Relaxed structures: P63/mmc MoS2(0001) on Pm-3m Rb3AuO(110)

10 cells of MoS2(0001) on 2 of Rb3AuO(110), with [1-100] along [001]; the film is strained by −0.7% and −2.7% in the plane and +1.5% along its normal. The learned potential PET-MAD placed the film on the substrate, for up to three pairs of terminations. DFT then relaxed up to 6 Å on each side of the interface, with the rest of the substrate held and the rest of the film rigid, and the same atoms of each slab alone.

The interface (12 Au, 40 Mo, 12 O, 36 Rb and 80 S atoms), relaxed in r2SCAN+rVV10:
180
Lattice="5.4624 0 0 0 15.4499 0 0 0 60.48" pbc="T T F"
Rb 2.733 2.153 6.845
Rb 2.733 9.878 6.845
O 2.725 0.119 8.308
Rb 0.003 7.263 8.257
O 2.725 7.844 8.308
Rb 0.003 14.988 8.257
Au 5.462 3.554 8.606
Au 5.462 11.279 8.606
Rb 2.731 5.566 10.021
Rb 2.731 13.291 10.021
Rb 2.735 1.661 10.524
Rb 2.735 9.386 10.524
Au 0 0 12.182
Rb 0 3.862 12.182
O 2.731 3.862 12.182
Au 0 7.725 12.182
Rb 0 11.587 12.182
O 2.731 11.587 12.182
Rb 2.731 1.931 14.114
Rb 2.731 5.794 14.114
Rb 2.731 9.656 14.114
Rb 2.731 13.519 14.114
Rb 0 0 16.045
O 2.731 0 16.045
Au 0 3.862 16.045
Rb 0 7.725 16.045
O 2.731 7.725 16.045
Au 0 11.587 16.045
Rb 2.731 1.931 17.976
Rb 2.731 5.794 17.976
Rb 2.731 9.656 17.976
Rb 2.731 13.519 17.976
Au 0 0 19.907
Rb 0 3.862 19.907
O 2.731 3.862 19.907
Au 0 7.725 19.907
Rb 0 11.587 19.907
O 2.731 11.587 19.907
Rb 2.731 1.931 21.839
Rb 2.731 5.794 21.839
Rb 2.731 9.656 21.839
Rb 2.731 13.519 21.839
Rb 0 0 23.77
O 2.731 0 23.77
Au 0 3.862 23.77
Rb 0 7.725 23.77
O 2.731 7.725 23.77
Au 0 11.587 23.77
Rb 2.726 5.525 25.51
Rb 2.739 13.247 25.512
Rb 2.741 1.753 26.003
Rb 2.729 9.481 26.015
Au 0.07 15.199 27.245
Au 5.414 7.476 27.256
O 2.715 3.934 27.651
O 2.767 11.666 27.665
Rb 5.442 3.346 28.379
Rb 0.041 11.077 28.397
Rb 2.624 6.157 28.978
Rb 2.873 13.902 28.979
S 4.118 0.066 31.834
S 1.385 1.605 31.828
S 4.118 3.153 31.832
S 1.388 4.694 31.842
S 1.391 7.788 31.844
S 4.12 9.33 31.833
S 1.389 10.876 31.834
S 4.122 12.413 31.836
S 4.142 6.242 31.86
S 1.369 13.965 31.855
Mo 0.464 0.067 33.417
Mo 3.198 1.608 33.409
Mo 0.47 3.147 33.414
Mo 3.206 4.693 33.418
Mo 0.483 6.242 33.428
Mo 3.205 7.789 33.42
Mo 0.472 9.333 33.417
Mo 3.2 10.874 33.413
Mo 0.468 12.415 33.422
Mo 3.2 13.966 33.412
S 4.113 0.062 34.992
S 1.388 1.606 34.994
S 4.12 3.147 34.994
S 1.392 4.689 34.998
S 4.125 6.24 34.999
S 1.394 7.792 35.001
S 4.122 9.334 34.996
S 1.39 10.874 34.997
S 4.114 12.42 34.994
S 1.385 13.967 34.994
S 0.478 0.062 38.091
S 3.209 1.607 38.091
S 0.478 3.152 38.091
S 3.209 4.697 38.091
S 0.478 6.242 38.091
S 3.209 7.786 38.091
S 0.478 9.331 38.091
S 3.209 10.876 38.091
S 0.478 12.421 38.091
S 3.209 13.966 38.091
Mo 4.124 0.062 39.662
Mo 1.393 1.607 39.662
Mo 4.124 3.152 39.662
Mo 1.393 4.697 39.662
Mo 4.124 6.242 39.662
Mo 1.393 7.787 39.662
Mo 4.124 9.332 39.662
Mo 1.393 10.876 39.662
Mo 4.124 12.421 39.662
Mo 1.393 13.966 39.662
S 0.478 0.062 41.232
S 3.209 1.607 41.232
S 0.478 3.152 41.232
S 3.209 4.697 41.232
S 0.478 6.242 41.232
S 3.209 7.787 41.232
S 0.478 9.332 41.232
S 3.209 10.877 41.232
S 0.478 12.422 41.232
S 3.209 13.967 41.232
S 4.119 0.064 44.382
S 1.388 1.609 44.382
S 4.119 3.154 44.382
S 1.388 4.699 44.382
S 4.119 6.244 44.382
S 1.388 7.789 44.382
S 4.119 9.334 44.382
S 1.388 10.879 44.382
S 4.119 12.424 44.382
S 1.388 13.969 44.382
Mo 0.473 0.063 45.953
Mo 3.204 1.608 45.953
Mo 0.473 3.153 45.953
Mo 3.204 4.698 45.953
Mo 0.473 6.243 45.953
Mo 3.204 7.788 45.953
Mo 0.473 9.333 45.953
Mo 3.204 10.878 45.953
Mo 0.473 12.423 45.953
Mo 3.204 13.968 45.953
S 4.12 0.063 47.523
S 1.389 1.608 47.523
S 4.12 3.153 47.523
S 1.389 4.698 47.523
S 4.12 6.243 47.523
S 1.389 7.788 47.523
S 4.12 9.333 47.523
S 1.389 10.878 47.523
S 4.12 12.423 47.523
S 1.389 13.968 47.523
S 0.476 0.062 50.574
S 3.207 1.607 50.574
S 0.476 3.152 50.574
S 3.207 4.697 50.574
S 0.476 6.242 50.574
S 3.207 7.787 50.574
S 0.476 9.332 50.574
S 3.207 10.877 50.574
S 0.476 12.422 50.574
S 3.207 13.967 50.574
Mo 4.122 0.06 52.144
Mo 1.391 1.605 52.144
Mo 4.122 3.15 52.144
Mo 1.391 4.695 52.144
Mo 4.122 6.24 52.144
Mo 1.391 7.785 52.144
Mo 4.122 9.33 52.144
Mo 1.391 10.875 52.144
Mo 4.122 12.42 52.144
Mo 1.391 13.965 52.144
S 0.476 0.061 53.714
S 3.208 1.606 53.714
S 0.476 3.151 53.714
S 3.208 4.696 53.714
S 0.476 6.241 53.714
S 3.208 7.786 53.714
S 0.476 9.331 53.714
S 3.208 10.876 53.714
S 0.476 12.421 53.714
S 3.208 13.966 53.714

The strained slab of P63/mmc MoS2(0001) alone (40 Mo and 80 S atoms), relaxed in r2SCAN+rVV10:
120
Lattice="5.4624 0 0 0 15.4499 0 0 0 35.84" pbc="T T F"
S 4.12 0.058 7.016
S 1.389 1.602 7.016
S 4.121 3.146 7.016
S 1.389 4.692 7.015
S 4.12 6.237 7.015
S 1.389 7.781 7.015
S 4.12 9.327 7.015
S 1.389 10.873 7.015
S 4.12 12.418 7.016
S 1.389 13.963 7.016
Mo 0.472 0.056 8.586
Mo 3.204 1.601 8.586
Mo 0.472 3.146 8.585
Mo 3.204 4.691 8.585
Mo 0.473 6.236 8.585
Mo 3.204 7.781 8.585
Mo 0.473 9.326 8.584
Mo 3.204 10.871 8.585
Mo 0.473 12.416 8.585
Mo 3.203 13.961 8.586
S 4.119 0.059 10.155
S 1.388 1.604 10.155
S 4.119 3.149 10.154
S 1.388 4.694 10.154
S 4.12 6.239 10.154
S 1.389 7.784 10.154
S 4.119 9.328 10.154
S 1.388 10.873 10.154
S 4.12 12.418 10.154
S 1.388 13.964 10.155
S 0.474 0.052 13.202
S 3.205 1.597 13.202
S 0.474 3.142 13.202
S 3.205 4.688 13.202
S 0.474 6.232 13.202
S 3.205 7.777 13.202
S 0.474 9.322 13.202
S 3.205 10.867 13.202
S 0.474 12.412 13.202
S 3.205 13.957 13.202
Mo 4.12 0.052 14.773
Mo 1.389 1.597 14.773
Mo 4.12 3.142 14.773
Mo 1.389 4.688 14.773
Mo 4.12 6.232 14.773
Mo 1.389 7.777 14.773
Mo 4.12 9.322 14.773
Mo 1.389 10.867 14.773
Mo 4.12 12.412 14.773
Mo 1.389 13.957 14.773
S 0.473 0.053 16.343
S 3.205 1.598 16.343
S 0.473 3.143 16.343
S 3.205 4.688 16.343
S 0.473 6.233 16.343
S 3.205 7.778 16.343
S 0.473 9.323 16.343
S 3.205 10.868 16.343
S 0.473 12.413 16.343
S 3.205 13.958 16.343
S 4.115 0.055 19.493
S 1.384 1.6 19.493
S 4.115 3.145 19.493
S 1.384 4.69 19.493
S 4.115 6.235 19.493
S 1.384 7.78 19.493
S 4.115 9.325 19.493
S 1.384 10.87 19.493
S 4.115 12.415 19.493
S 1.384 13.96 19.493
Mo 0.469 0.054 21.064
Mo 3.2 1.599 21.064
Mo 0.469 3.144 21.064
Mo 3.2 4.689 21.064
Mo 0.469 6.234 21.064
Mo 3.2 7.779 21.064
Mo 0.469 9.324 21.064
Mo 3.2 10.869 21.064
Mo 0.469 12.414 21.064
Mo 3.2 13.959 21.064
S 4.116 0.054 22.634
S 1.385 1.599 22.634
S 4.116 3.144 22.634
S 1.385 4.689 22.634
S 4.116 6.234 22.634
S 1.385 7.779 22.634
S 4.116 9.324 22.634
S 1.385 10.869 22.634
S 4.116 12.414 22.634
S 1.385 13.959 22.634
S 0.471 0.053 25.685
S 3.203 1.598 25.685
S 0.471 3.143 25.685
S 3.203 4.688 25.685
S 0.471 6.233 25.685
S 3.203 7.778 25.685
S 0.471 9.323 25.685
S 3.203 10.868 25.685
S 0.471 12.413 25.685
S 3.203 13.958 25.685
Mo 4.118 0.051 27.255
Mo 1.387 1.596 27.255
Mo 4.118 3.141 27.255
Mo 1.387 4.686 27.255
Mo 4.118 6.231 27.255
Mo 1.387 7.776 27.255
Mo 4.118 9.321 27.255
Mo 1.387 10.866 27.255
Mo 4.118 12.411 27.255
Mo 1.387 13.956 27.255
S 0.472 0.052 28.825
S 3.204 1.597 28.825
S 0.472 3.142 28.825
S 3.204 4.687 28.825
S 0.472 6.232 28.825
S 3.204 7.777 28.825
S 0.472 9.322 28.825
S 3.204 10.867 28.825
S 0.472 12.412 28.825
S 3.204 13.957 28.825
